Relaxed point defects in SrHfGeO5 (C2/c)

Each is one defect in a periodic cell, named by the atoms that it adds and removes. Nearby atoms may have rearranged, and its site needn't be the most stable one. Unless it was free, the lattice is the bulk crystal's, which may come from another functional.

Nb in place of one Hf atom (Ge10Hf9NbO50Sr10, atomic moments summing to 0.9 μB), loosely relaxed in HSE06:
80
Lattice="6.4934 4.6574 -6.8767 7.4484 4.6574 6.9051 10.4563 -4.6574 0.0213" pbc="T T T"
O 16.275 0.633 -5.16
Sr 9.204 3.078 -5.163
Ge 12.714 1.709 -5.148
O 4.638 2.711 -4.209
O 11.611 2.714 -4.192
O 13.564 0.599 -4.059
O 10.047 5.27 -4.033
Hf 8.478 0.001 -3.427
Hf 15.45 -0.018 -3.407
Hf 11.956 4.663 -3.424
O 10.399 -0.593 -2.82
O 6.912 4.054 -2.83
O 13.874 4.065 -2.808
O 8.833 1.943 -2.653
O 15.801 1.94 -2.666
O 12.32 6.6 -2.636
Ge 11.216 -1.692 -1.696
O 7.736 -0.674 -1.701
O 14.717 -0.669 -1.693
Sr 4.219 1.588 -1.673
Sr 11.21 1.594 -1.702
Sr 18.177 1.592 -1.684
Ge 7.721 2.948 -1.708
Ge 21.66 2.945 -1.665
Ge 14.702 2.957 -1.708
O 11.204 3.984 -1.701
O 18.187 3.985 -1.684
Sr 14.683 6.251 -1.67
O 6.611 1.937 -0.765
O 13.598 1.946 -0.757
O 10.084 6.576 -0.767
O 10.095 -2.683 -0.748
O 17.065 6.602 -0.741
O 5.065 -0.608 -0.591
O 12.052 -0.583 -0.598
O 8.532 4.047 -0.583
O 15.522 4.052 -0.586
O 22.43 4.037 -0.513
Nb 0.004 0.001 0.001
Hf 6.977 -0.001 0.015
Hf 13.955 0.013 0.033
Hf 10.449 4.646 0.017
Hf 17.429 4.662 0.037
O 1.973 0.621 0.568
O 8.885 0.608 0.638
O 15.872 0.613 0.635
O 12.353 5.244 0.647
O 19.342 5.269 0.642
O 7.341 -1.941 0.793
O 14.322 -1.917 0.816
O 10.808 2.714 0.808
O 17.794 2.723 0.816
O 14.309 7.344 0.799
Sr 9.728 -1.59 1.717
O 6.219 0.675 1.736
Ge 2.745 1.715 1.716
Sr 6.231 3.069 1.734
Sr 20.187 3.072 1.721
O 9.69 5.33 1.744
Ge 13.189 6.351 1.746
O 13.201 0.677 1.75
Ge 9.705 1.703 1.759
Ge 16.685 1.711 1.759
Sr 13.197 3.067 1.75
O 16.671 5.333 1.754
O 12.087 -1.939 2.687
O 8.605 2.721 2.718
O 15.573 2.716 2.704
O 10.531 0.595 2.86
O 17.496 0.606 2.88
O 14.005 5.253 2.871
Hf 12.45 -0.001 3.476
Hf 8.956 4.678 3.458
O 14.36 -0.609 4.084
O 10.839 4.062 4.112
O 12.794 1.947 4.244
O 19.768 1.949 4.259
Sr 15.199 1.58 5.217
Ge 11.691 2.952 5.199
O 8.125 4.028 5.208

Nb in place of one Hf atom (Ge10Hf9NbO50Sr10, charge -1, atomic moments summing to 1.8 μB), loosely relaxed in HSE06:
80
Lattice="6.4934 4.6574 -6.8767 7.4484 4.6574 6.9051 10.4563 -4.6574 0.0213" pbc="T T T"
Sr 9.153 3.112 -5.209
O 16.273 0.682 -5.06
Ge 12.706 1.701 -5.138
O 4.636 2.702 -4.202
O 11.591 2.718 -4.208
O 13.516 0.588 -4.025
O 10.035 5.266 -4.037
Hf 8.478 0 -3.43
Hf 15.447 -0.014 -3.429
Hf 11.939 4.662 -3.43
O 10.394 -0.58 -2.814
O 6.91 4.038 -2.825
O 13.859 4.069 -2.803
O 8.826 1.931 -2.641
O 15.789 1.946 -2.635
O 12.301 6.589 -2.641
Ge 11.226 -1.682 -1.699
O 7.724 -0.691 -1.709
O 14.734 -0.675 -1.669
Sr 11.223 1.587 -1.725
Sr 18.155 1.578 -1.698
Ge 7.703 2.931 -1.704
Ge 21.643 2.928 -1.657
Ge 14.694 2.972 -1.697
O 11.192 3.971 -1.713
O 18.187 3.984 -1.686
Sr 14.669 6.272 -1.669
Sr 4.155 1.585 -1.594
O 6.596 1.915 -0.763
O 10.044 6.53 -0.813
O 17.068 6.605 -0.76
O 10.102 -2.632 -0.73
O 13.589 1.968 -0.739
O 5.063 -0.623 -0.582
O 12.08 -0.57 -0.61
O 8.511 4.02 -0.569
O 15.52 4.067 -0.58
O 22.334 3.964 -0.423
Nb 0.003 0.001 -0.002
Hf 6.974 -0.017 0.012
Hf 13.976 0.032 0.03
Hf 10.428 4.626 0.016
Hf 17.43 4.674 0.034
O 2.071 0.694 0.468
O 8.884 0.591 0.627
O 15.893 0.638 0.615
O 19.341 5.28 0.628
O 12.324 5.228 0.656
O 7.336 -1.948 0.806
O 10.815 2.69 0.784
O 17.808 2.742 0.81
O 14.302 7.29 0.776
O 14.36 -1.872 0.859
Sr 20.248 3.072 1.643
Sr 9.735 -1.615 1.716
O 6.216 0.674 1.731
Ge 2.761 1.73 1.703
Ge 9.711 1.687 1.742
Sr 6.25 3.08 1.743
O 9.67 5.332 1.714
Ge 13.179 6.34 1.744
O 13.212 0.687 1.758
Ge 16.7 1.726 1.751
Sr 13.181 3.071 1.77
O 16.68 5.348 1.755
O 12.102 -1.931 2.688
O 8.616 2.711 2.681
O 15.578 2.727 2.687
O 10.545 0.589 2.849
O 17.494 0.619 2.871
O 14.01 5.238 2.859
Hf 12.465 -0.005 3.475
Hf 8.957 4.671 3.475
O 14.369 -0.608 4.083
O 10.888 4.069 4.071
O 19.768 1.956 4.247
O 12.814 1.939 4.253
O 8.131 3.976 5.107
Ge 11.698 2.955 5.183
Sr 15.252 1.545 5.255

Y in place of one Sr atom (Ge10Hf10O50Sr9Y, charge -1), loosely relaxed in r2SCAN:
80
Lattice="6.4934 4.6574 -6.8767 7.4484 4.6574 6.9051 10.4563 -4.6574 0.0213" pbc="T T T"
Hf 16.931 0 -6.821
Sr 9.283 3.068 -5.178
O 16.202 0.821 -5.11
Ge 12.73 1.688 -5.109
O 4.633 2.776 -4.254
O 11.611 2.699 -4.173
O 13.514 0.555 -3.983
O 10.034 5.291 -4
Hf 15.441 0.027 -3.403
Hf 11.975 4.658 -3.431
O 6.925 4.057 -2.866
O 10.341 -0.615 -2.767
O 13.854 4.086 -2.767
O 15.799 1.986 -2.662
O 12.302 6.618 -2.677
O 8.844 1.925 -2.65
O 7.415 -0.772 -1.895
Ge 11.233 -1.684 -1.666
O 14.788 -0.657 -1.663
Sr 18.193 1.593 -1.689
Ge 7.733 2.96 -1.719
Ge 14.695 2.978 -1.678
Ge 21.615 2.951 -1.706
O 11.174 3.989 -1.722
O 18.116 3.997 -1.728
Sr 14.667 6.298 -1.663
Sr 4.284 1.586 -1.588
Sr 11.143 1.567 -1.541
O 6.673 1.887 -0.775
O 10.139 -2.69 -0.669
O 13.608 1.935 -0.725
O 10.086 6.609 -0.73
O 17.051 6.599 -0.736
O 8.524 4.084 -0.595
O 22.478 4.067 -0.599
O 12.108 -0.62 -0.547
O 15.507 4.067 -0.542
O 5.088 -0.72 -0.436
Hf 7.142 -0.079 -0.023
Hf 10.468 4.615 0.045
Hf 17.425 4.664 0.029
O 9.143 -0.155 0.096
Hf 14.007 0.013 0.06
O 1.939 0.588 0.609
O 15.95 0.566 0.619
O 12.383 5.292 0.599
O 19.344 5.273 0.646
O 14.357 -1.949 0.828
O 17.817 2.715 0.789
O 10.843 2.75 0.82
O 14.314 7.407 0.825
O 7.457 -2.001 0.912
Y 9.764 -1.602 1.527
Ge 9.361 1.725 1.532
O 6.298 0.59 1.709
Ge 2.744 1.71 1.718
Sr 6.412 3.009 1.711
O 16.643 5.312 1.749
Ge 13.186 6.381 1.741
O 13.27 0.676 1.783
Ge 16.726 1.69 1.753
Sr 13.139 3.086 1.799
Sr 20.166 3.053 1.76
O 9.687 5.323 1.752
O 11.966 -1.938 2.55
O 10.401 0.392 2.568
O 15.581 2.707 2.656
O 17.502 0.627 2.945
O 13.996 5.297 2.865
O 8.715 2.757 3.05
Hf 12.257 0.015 3.377
Hf 9.028 4.658 3.524
Hf 15.901 4.653 3.485
O 14.237 -0.653 4.056
O 12.682 1.916 4.176
O 10.96 4.174 4.176
O 19.815 2.006 4.288
Sr 15.204 1.524 4.988
Ge 11.716 2.967 5.242
O 8.232 4.09 5.27

Y in place of one Sr atom (Ge10Hf10O50Sr9Y, atomic moments summing to 0.7 μB), loosely relaxed in r2SCAN:
80
Lattice="6.4934 4.6574 -6.8767 7.4484 4.6574 6.9051 10.4563 -4.6574 0.0213" pbc="T T T"
Hf 16.933 0.002 -6.83
Sr 9.271 3.067 -5.181
O 16.191 0.812 -5.119
Ge 12.735 1.681 -5.12
O 11.621 2.712 -4.196
O 4.63 2.755 -4.236
O 13.506 0.553 -3.984
O 10.037 5.291 -4.031
Hf 8.47 0.001 -3.423
Hf 15.442 0.007 -3.41
Hf 11.964 4.672 -3.434
O 10.355 -0.608 -2.764
O 6.912 4.049 -2.844
O 13.861 4.09 -2.801
O 8.852 1.932 -2.658
O 15.799 2.017 -2.742
O 12.304 6.613 -2.661
O 7.56 -0.756 -1.81
Ge 11.231 -1.683 -1.658
O 14.767 -0.652 -1.677
Sr 11.22 1.588 -1.669
Ge 7.736 2.945 -1.713
Ge 21.625 2.941 -1.685
Ge 14.704 2.983 -1.712
O 11.187 3.999 -1.726
O 18.161 3.977 -1.715
Sr 14.657 6.277 -1.668
Sr 4.266 1.589 -1.644
Sr 18.163 1.573 -1.638
O 6.675 1.883 -0.753
O 13.624 1.94 -0.755
O 10.088 6.589 -0.727
O 17.041 6.591 -0.749
O 10.117 -2.63 -0.615
O 12.086 -0.588 -0.555
O 8.532 4.059 -0.583
O 15.524 4.058 -0.568
O 22.464 4.069 -0.576
O 5.066 -0.707 -0.481
Hf 7.03 -0.084 -0.003
Hf 13.992 0.019 0.045
Hf 10.465 4.603 0.037
Hf 17.435 4.661 0.022
O 9.044 0.135 0.423
O 1.93 0.584 0.582
O 15.94 0.589 0.596
O 12.383 5.275 0.611
O 19.358 5.282 0.622
O 14.336 -1.946 0.802
O 10.859 2.685 0.776
O 17.818 2.718 0.796
O 14.3 7.411 0.832
O 7.46 -1.987 0.908
Y 9.737 -1.63 1.643
Ge 9.522 1.647 1.581
O 6.295 0.641 1.72
Ge 2.729 1.708 1.695
Ge 16.713 1.698 1.749
Sr 6.337 3.043 1.725
Sr 20.172 3.047 1.744
O 9.693 5.305 1.749
O 16.667 5.31 1.748
O 13.277 0.678 1.779
Sr 13.174 3.079 1.765
Ge 13.187 6.368 1.751
O 11.961 -1.936 2.541
O 10.443 0.41 2.652
O 15.578 2.712 2.667
O 17.488 0.62 2.928
O 8.662 2.704 2.934
O 14 5.284 2.883
Hf 12.344 -0.007 3.409
Hf 8.991 4.639 3.495
O 14.274 -0.664 4.048
O 10.916 4.133 4.146
O 12.717 1.92 4.188
O 19.782 1.966 4.295
Sr 15.215 1.531 5.018
Ge 11.691 2.949 5.215
O 8.177 4.061 5.232

Y in place of one Sr atom (Ge24Hf24O120Sr23Y, charge +1), loosely relaxed in r2SCAN:
192
Lattice="0.9551 0 13.7818 9.9788 -9.3149 -6.8696 9.9788 9.3149 -6.8696" pbc="T T T"
O 16.53 0.572 -10.892
Hf 18.455 -0.006 -10.312
O 15.347 -2.712 -9.543
O 14.217 -5.327 -8.588
Ge 14.231 -1.701 -8.597
O 17.754 -0.639 -8.585
Sr 14.222 1.588 -8.592
O 14.223 3.988 -8.587
O 16.617 1.946 -7.676
O 13.121 -2.704 -7.636
O 11.554 -5.221 -7.452
O 15.056 -0.597 -7.477
O 11.541 4.052 -7.46
Hf 13.481 -4.644 -6.868
Hf 16.962 0.015 -6.862
Hf 13.462 4.656 -6.868
Hf 9.982 9.307 -6.864
O 15.401 -4.052 -6.274
O 11.898 0.586 -6.269
O 18.89 0.619 -6.281
O 10.318 -2.011 -6.106
O 17.32 -1.933 -6.096
O 13.829 2.708 -6.099
O 10.337 7.401 -6.073
O 9.23 -8.496 -5.153
Y 9.231 -6.308 -5.157
Ge 9.23 -3.041 -5.152
O 9.228 0.646 -5.153
Sr 9.228 3.053 -5.153
Ge 9.23 6.352 -5.154
O 12.718 -3.985 -5.141
Ge 16.209 -2.948 -5.144
Sr 12.713 -1.59 -5.149
O 16.212 0.682 -5.148
Ge 12.714 1.696 -5.148
Sr 16.199 3.081 -5.139
O 12.713 5.325 -5.143
O 11.469 -6.599 -4.331
O 8.141 -2.012 -4.197
O 15.085 -1.943 -4.2
O 11.603 2.71 -4.197
O 8.123 7.402 -4.234
O 9.992 -4.263 -4.088
O 6.56 0.586 -4.036
O 13.535 0.6 -4.017
O 10.038 5.262 -4.015
Hf 11.962 -4.689 -3.44
Hf 8.479 -0.024 -3.433
Hf 15.454 -0.003 -3.427
Hf 4.997 4.656 -3.439
Hf 11.968 4.652 -3.42
O 13.86 -5.318 -2.862
O 6.905 -5.218 -2.853
O 10.402 8.723 -2.854
O 8.828 -7.276 -2.815
O 10.399 -0.61 -2.836
O 17.38 -0.604 -2.823
O 6.919 4.052 -2.848
O 13.896 4.058 -2.812
O 5.339 -2.702 -2.672
O 12.277 -2.748 -2.682
O 8.834 1.923 -2.663
O 12.328 6.601 -2.652
O 15.825 1.936 -2.648
Ge 7.728 -6.336 -1.755
Sr 11.188 -7.743 -1.676
O 11.224 -5.351 -1.708
Sr 7.679 -3.07 -1.662
Sr 14.687 -3.079 -1.717
Ge 4.227 -1.7 -1.711
Ge 11.205 -1.712 -1.704
Ge 18.184 -1.702 -1.681
O 7.716 -0.679 -1.712
O 14.708 -0.68 -1.704
Sr 4.239 1.588 -1.716
Sr 11.205 1.58 -1.701
Sr 18.207 1.571 -1.718
Ge 7.726 2.946 -1.715
Ge 14.704 2.937 -1.698
O 11.212 3.983 -1.703
Sr 7.721 6.246 -1.702
Ge 11.208 7.614 -1.712
O 3.112 -2.712 -0.765
O 10.084 -2.72 -0.762
O 6.606 1.944 -0.762
O 13.577 1.933 -0.76
O 10.091 6.603 -0.767
O 17.063 -2.713 -0.742
O 8.557 -5.272 -0.605
O 5.046 -0.605 -0.581
O 12.04 -0.621 -0.583
O 8.54 4.05 -0.586
O 18.989 -0.593 -0.539
O 15.534 3.998 -0.537
Hf 10.468 -4.655 0.014
Hf 6.97 0.004 0.012
Hf 13.957 0.001 0.016
Hf 10.458 4.657 0.018
O 5.41 -4.048 0.599
O 12.388 -4.045 0.601
O 1.928 0.57 0.586
O 8.892 0.602 0.608
O 15.896 0.643 0.595
O 12.382 5.268 0.61
O 10.83 -6.599 0.788
O 7.334 -1.941 0.792
O 14.319 -1.941 0.79
O 3.834 2.716 0.778
O 10.825 2.714 0.79
Ge 9.708 -7.6 1.736
Sr 13.194 -6.233 1.744
O 9.708 -4.002 1.738
Ge 6.215 -2.948 1.74
Ge 13.199 -2.947 1.737
Sr 2.745 -1.592 1.735
Sr 9.706 -1.593 1.738
Sr 16.67 -1.591 1.74
O 6.202 0.666 1.734
O 13.21 0.667 1.741
Ge 2.714 1.699 1.707
Ge 9.707 1.705 1.737
Sr 6.217 3.069 1.736
Sr 13.197 3.07 1.74
O 9.708 5.335 1.738
Sr 9.706 7.738 1.738
Ge 16.702 1.702 1.768
Ge 13.183 6.367 1.75
O 8.585 -6.599 2.685
O 5.095 -1.943 2.687
O 12.079 -1.94 2.684
O 8.589 2.714 2.685
O 15.581 2.717 2.697
O 12.071 7.382 2.702
O 10.502 -8.696 2.885
O 7.029 -4.046 2.874
O 14.003 -4.047 2.879
O 3.519 0.64 2.881
O 10.522 0.602 2.867
O 7.033 5.268 2.865
O 13.992 5.264 2.881
Hf 8.948 -4.656 3.462
Hf 5.458 0 3.46
Hf 12.444 0.004 3.463
Hf 8.956 4.656 3.458
O 10.86 -5.274 4.08
O 7.377 -0.621 4.057
O 14.368 -0.605 4.054
O 10.874 4.05 4.062
O 9.33 -2.721 4.238
O 5.838 1.932 4.234
O 12.808 1.943 4.238
O 9.322 6.601 4.244
O 12.777 -7.372 4.282
Sr 11.733 -3.07 5.14
Ge 11.688 -6.339 5.231
O 8.194 -5.352 5.184
Sr 4.724 -3.08 5.194
Ge 8.209 -1.713 5.18
O 4.709 -0.681 5.181
O 11.697 -0.679 5.187
Sr 8.21 1.579 5.177
Ge 4.71 2.936 5.17
Ge 11.688 2.946 5.191
O 8.202 3.981 5.179
Sr 11.693 6.246 5.177
O 3.589 1.936 6.121
O 10.58 1.923 6.139
O 7.134 -2.748 6.156
O 10.587 -7.275 6.293
O 2.035 -0.603 6.297
O 9.014 -0.612 6.313
O 5.517 4.058 6.285
Hf 7.453 -4.687 6.914
Hf 3.959 -0.003 6.902
Hf 10.935 -0.024 6.909
Hf 7.445 4.652 6.894
O 5.878 0.6 7.494
O 9.375 5.262 7.49
O 9.422 -4.257 7.559
O 4.329 -1.943 7.676
O 7.808 2.711 7.673
O 7.947 -6.597 7.807
O 6.696 -3.986 8.616
Sr 6.702 -1.59 8.624
O 3.2 0.683 8.622
Ge 6.698 1.697 8.624
O 6.698 5.325 8.617
O 5.584 2.708 9.575
Hf 5.933 -4.644 10.343
Hf 2.451 0.014 10.337
O 4.357 -0.597 10.951
O 1.658 -0.639 12.06

Y in place of one Sr atom (Ge10Hf10O50Sr9Y, charge +1), relaxed in HSE06:
80
Lattice="6.4934 4.6574 -6.8767 7.4484 4.6574 6.9051 10.4563 -4.6574 0.0213" pbc="T T T"
Sr 9.252 3.051 -5.161
O 16.196 0.809 -5.141
Ge 12.749 1.701 -5.128
O 4.639 2.742 -4.236
O 11.632 2.722 -4.205
O 13.521 0.562 -4.015
O 10.018 5.296 -4.03
Hf 8.481 -0.005 -3.425
Hf 15.444 -0.008 -3.426
Hf 11.944 4.679 -3.426
O 10.379 -0.622 -2.8
O 15.789 2.039 -2.807
O 6.902 4.057 -2.829
O 13.859 4.103 -2.815
O 8.844 1.938 -2.665
O 12.315 6.6 -2.636
Sr 11.26 1.587 -1.764
Ge 11.221 -1.687 -1.671
O 7.708 -0.707 -1.713
O 14.753 -0.651 -1.697
Sr 4.251 1.585 -1.682
Ge 7.735 2.949 -1.721
Ge 21.653 2.94 -1.67
Ge 14.706 2.988 -1.744
O 11.204 3.979 -1.705
O 18.222 3.955 -1.691
Sr 14.661 6.249 -1.66
Sr 18.145 1.564 -1.606
O 13.637 1.944 -0.789
O 17.056 6.584 -0.753
O 6.668 1.908 -0.75
O 10.102 6.578 -0.738
O 10.123 -2.617 -0.603
O 5.094 -0.685 -0.565
O 12.067 -0.566 -0.602
O 8.544 4.04 -0.588
O 15.555 4.046 -0.614
O 22.462 4.072 -0.563
Hf 6.984 -0.031 0.02
Hf 13.968 0.016 0.022
Hf 10.456 4.623 0.024
Hf 17.452 4.661 0.021
Hf 13.938 9.31 0.027
O 1.922 0.561 0.579
O 15.893 0.609 0.617
O 12.375 5.248 0.634
O 19.378 5.315 0.608
O 8.937 0.402 0.682
O 14.287 -1.945 0.784
O 10.798 2.645 0.794
O 17.804 2.719 0.809
O 14.281 7.401 0.821
O 7.474 -1.933 0.926
Y 9.71 -1.667 1.726
O 6.205 0.674 1.716
O 13.221 0.674 1.75
Ge 9.713 1.61 1.742
Ge 2.709 1.693 1.687
Sr 6.222 3.066 1.747
Sr 13.213 3.065 1.733
Sr 20.167 3.057 1.738
O 9.708 5.31 1.748
O 16.688 5.303 1.749
Ge 16.697 1.704 1.755
Ge 13.188 6.351 1.752
O 11.955 -1.937 2.535
O 8.647 2.65 2.706
O 15.575 2.704 2.7
O 10.482 0.384 2.785
O 17.502 0.6 2.881
O 14.011 5.266 2.875
Hf 12.441 -0.042 3.447
Hf 8.966 4.644 3.467
O 14.335 -0.662 4.046
O 10.863 4.071 4.125
O 12.742 1.909 4.195
O 19.751 1.917 4.303
Sr 15.19 1.565 5.108
Ge 11.689 2.931 5.194
O 8.131 4.007 5.174

Y in place of one Sr atom (Ge10Hf10O50Sr9Y, atomic moments summing to 0.7 μB), loosely relaxed in HSE06:
80
Lattice="6.4934 4.6574 -6.8767 7.4484 4.6574 6.9051 10.4563 -4.6574 0.0213" pbc="T T T"
Hf 16.932 0.004 -6.835
Sr 9.271 3.058 -5.181
O 16.191 0.817 -5.121
Ge 12.736 1.682 -5.123
O 11.63 2.716 -4.199
O 4.637 2.756 -4.239
O 13.513 0.551 -4.002
O 10.039 5.288 -4.045
Hf 15.44 0.007 -3.41
Hf 11.963 4.675 -3.435
O 6.903 4.05 -2.828
O 13.853 4.095 -2.783
O 10.348 -0.606 -2.747
O 8.845 1.93 -2.654
O 15.792 2.014 -2.742
O 12.298 6.611 -2.657
O 7.567 -0.756 -1.808
Ge 11.232 -1.68 -1.655
O 14.767 -0.652 -1.677
Sr 11.23 1.594 -1.675
Ge 7.735 2.945 -1.715
Ge 21.624 2.944 -1.687
Ge 14.705 2.984 -1.714
O 11.19 3.997 -1.725
O 18.153 3.977 -1.718
Sr 14.667 6.291 -1.678
Sr 4.263 1.596 -1.641
Sr 18.171 1.582 -1.639
O 6.685 1.881 -0.753
O 13.635 1.94 -0.758
O 10.095 6.59 -0.73
O 17.05 6.591 -0.749
O 10.124 -2.627 -0.612
O 12.094 -0.58 -0.574
O 8.538 4.058 -0.599
O 15.529 4.061 -0.585
O 22.471 4.069 -0.591
O 5.074 -0.704 -0.5
Hf 7.032 -0.088 -0.001
Hf 13.993 0.018 0.048
Hf 10.465 4.61 0.033
Hf 17.436 4.661 0.022
O 9.043 0.124 0.445
O 1.92 0.582 0.6
O 15.933 0.586 0.611
O 12.376 5.27 0.628
O 19.352 5.279 0.638
O 14.322 -1.947 0.801
O 10.841 2.688 0.773
O 17.809 2.717 0.796
O 14.289 7.413 0.83
O 7.458 -1.987 0.908
Y 9.734 -1.634 1.646
Ge 9.534 1.641 1.593
O 6.298 0.644 1.72
Ge 2.727 1.708 1.697
Ge 16.711 1.697 1.749
Sr 6.328 3.041 1.725
Sr 20.169 3.038 1.742
O 9.694 5.301 1.748
O 16.668 5.311 1.747
O 13.272 0.677 1.778
Sr 13.169 3.066 1.77
Ge 13.188 6.366 1.751
O 11.96 -1.937 2.539
O 10.448 0.4 2.646
O 15.585 2.71 2.67
O 17.501 0.62 2.909
O 8.679 2.705 2.931
O 14.006 5.279 2.867
Hf 12.344 -0.009 3.41
Hf 8.994 4.64 3.498
Hf 15.918 4.657 3.477
O 14.265 -0.66 4.064
O 12.705 1.918 4.189
O 10.914 4.142 4.161
O 19.773 1.969 4.299
Sr 15.205 1.529 5.018
Ge 11.689 2.951 5.213
O 8.179 4.065 5.231

Y in place of one Sr atom (Ge10Hf10O50Sr9Y, charge -1), loosely relaxed in HSE06:
80
Lattice="6.4934 4.6574 -6.8767 7.4484 4.6574 6.9051 10.4563 -4.6574 0.0213" pbc="T T T"
Hf 16.931 0.002 -6.822
Sr 9.286 3.06 -5.182
O 16.198 0.827 -5.112
Ge 12.727 1.686 -5.109
O 4.64 2.778 -4.255
O 11.618 2.702 -4.176
O 13.517 0.551 -3.998
O 10.039 5.287 -4.017
Hf 15.439 0.025 -3.403
Hf 11.975 4.658 -3.432
O 10.336 -0.611 -2.752
O 6.915 4.056 -2.845
O 15.791 1.983 -2.662
O 13.85 4.092 -2.75
O 12.296 6.613 -2.671
O 8.837 1.926 -2.646
O 7.42 -0.772 -1.899
Ge 11.232 -1.678 -1.662
O 14.784 -0.656 -1.662
Sr 18.199 1.6 -1.688
Ge 7.732 2.957 -1.716
Ge 14.696 2.979 -1.68
Ge 21.615 2.953 -1.709
O 11.179 3.987 -1.721
O 18.112 3.996 -1.731
Sr 14.675 6.315 -1.671
Sr 4.286 1.591 -1.586
Sr 11.143 1.573 -1.536
O 6.682 1.885 -0.769
O 10.147 -2.69 -0.669
O 13.619 1.936 -0.727
O 10.094 6.61 -0.734
O 17.059 6.6 -0.74
O 12.113 -0.612 -0.562
O 8.531 4.081 -0.605
O 15.512 4.071 -0.559
O 22.487 4.066 -0.615
O 5.091 -0.716 -0.453
Hf 7.142 -0.089 -0.024
Hf 10.469 4.621 0.04
Hf 17.426 4.664 0.025
O 9.131 -0.171 0.109
Hf 14.006 0.014 0.063
O 1.933 0.585 0.622
O 15.942 0.563 0.634
O 12.378 5.293 0.614
O 19.336 5.269 0.663
O 14.345 -1.949 0.825
O 17.808 2.715 0.79
O 10.835 2.758 0.819
O 14.304 7.409 0.825
O 7.45 -2.005 0.915
Y 9.764 -1.605 1.518
Ge 9.383 1.721 1.549
O 6.306 0.59 1.711
Ge 2.742 1.709 1.716
Sr 6.402 3.005 1.718
O 16.647 5.312 1.746
Ge 13.187 6.382 1.743
O 13.265 0.678 1.783
Ge 16.723 1.688 1.753
Sr 20.169 3.048 1.757
Sr 13.134 3.077 1.8
O 9.687 5.321 1.751
O 11.97 -1.94 2.548
O 10.407 0.377 2.56
O 15.589 2.706 2.659
O 14.004 5.293 2.847
O 17.512 0.628 2.928
O 8.731 2.756 3.047
Hf 12.262 0.011 3.377
Hf 9.028 4.659 3.527
Hf 15.902 4.655 3.483
O 14.233 -0.648 4.071
O 12.665 1.916 4.175
O 10.957 4.184 4.186
O 19.803 2.009 4.29
Sr 15.191 1.526 4.993
Ge 11.712 2.973 5.24
O 8.231 4.094 5.27

I in place of one O atom (Ge10Hf10IO49Sr10, charge +1), loosely relaxed in r2SCAN:
80
Lattice="6.4934 4.6574 -6.8767 7.4484 4.6574 6.9051 10.4563 -4.6574 0.0213" pbc="T T T"
O 16.171 0.628 -5.192
Ge 12.837 1.82 -5.08
Sr 9.152 3.076 -5.09
O 11.549 2.762 -4.327
O 4.668 2.699 -4.147
O 10.02 5.265 -4.035
O 13.64 0.828 -3.854
Hf 11.898 4.66 -3.488
Hf 8.519 -0.019 -3.405
Hf 15.562 -0.048 -3.417
O 13.876 3.903 -3.179
O 7.005 4.089 -2.879
O 10.435 -0.593 -2.773
O 8.832 1.949 -2.671
O 15.9 1.911 -2.712
O 12.352 6.587 -2.685
Ge 14.374 2.579 -2.148
Sr 14.848 6.28 -2.089
Ge 11.221 -1.74 -1.677
O 7.733 -0.66 -1.703
O 14.777 -0.663 -1.665
Sr 4.217 1.604 -1.655
Ge 21.688 2.931 -1.713
Ge 7.74 2.967 -1.716
O 11.318 3.973 -1.699
O 18.081 4.039 -1.659
Sr 18.132 1.616 -1.577
Sr 10.982 1.532 -1.477
O 13.345 1.631 -1.095
O 10.084 -2.78 -0.803
O 6.608 1.979 -0.776
O 10.094 6.602 -0.791
O 5.07 -0.545 -0.571
O 8.567 4.047 -0.583
O 22.509 4.018 -0.587
O 17.127 6.617 -0.621
O 11.992 -0.742 -0.432
I 15.015 3.973 -0.106
Hf 6.993 0.049 0.007
Hf 13.913 -0.005 0.037
Hf 10.483 4.687 -0.014
Hf 17.791 4.776 0.163
O 8.971 0.648 0.505
O 1.915 0.625 0.573
O 15.841 0.693 0.619
O 12.281 5.289 0.742
O 19.641 5.258 0.672
O 7.409 -1.872 0.771
O 14.312 -1.929 0.824
O 10.838 2.753 0.804
O 14.315 7.365 0.806
O 17.877 2.771 0.889
Sr 9.791 -1.6 1.631
O 6.267 0.732 1.729
Ge 2.716 1.715 1.717
Ge 9.708 1.728 1.7
Sr 6.218 3.123 1.682
O 9.696 5.349 1.714
O 13.147 0.74 1.76
Ge 16.69 1.748 1.778
O 16.836 5.319 1.811
Ge 13.218 6.367 1.765
Sr 20.274 3.06 1.851
Sr 12.886 3.14 2.196
O 8.578 2.766 2.593
O 12.077 -1.934 2.715
O 15.594 2.699 2.801
O 17.503 0.606 2.874
O 10.479 0.665 2.904
O 14.069 5.286 2.884
Hf 8.953 4.698 3.421
Hf 12.439 -0.019 3.481
O 10.922 3.992 4.017
O 14.331 -0.617 4.073
O 19.8 1.951 4.243
O 12.801 1.892 4.377
O 8.276 3.949 5.15
Sr 15.182 1.575 5.239
Ge 11.696 2.975 5.264
Hf 7.462 4.606 6.862
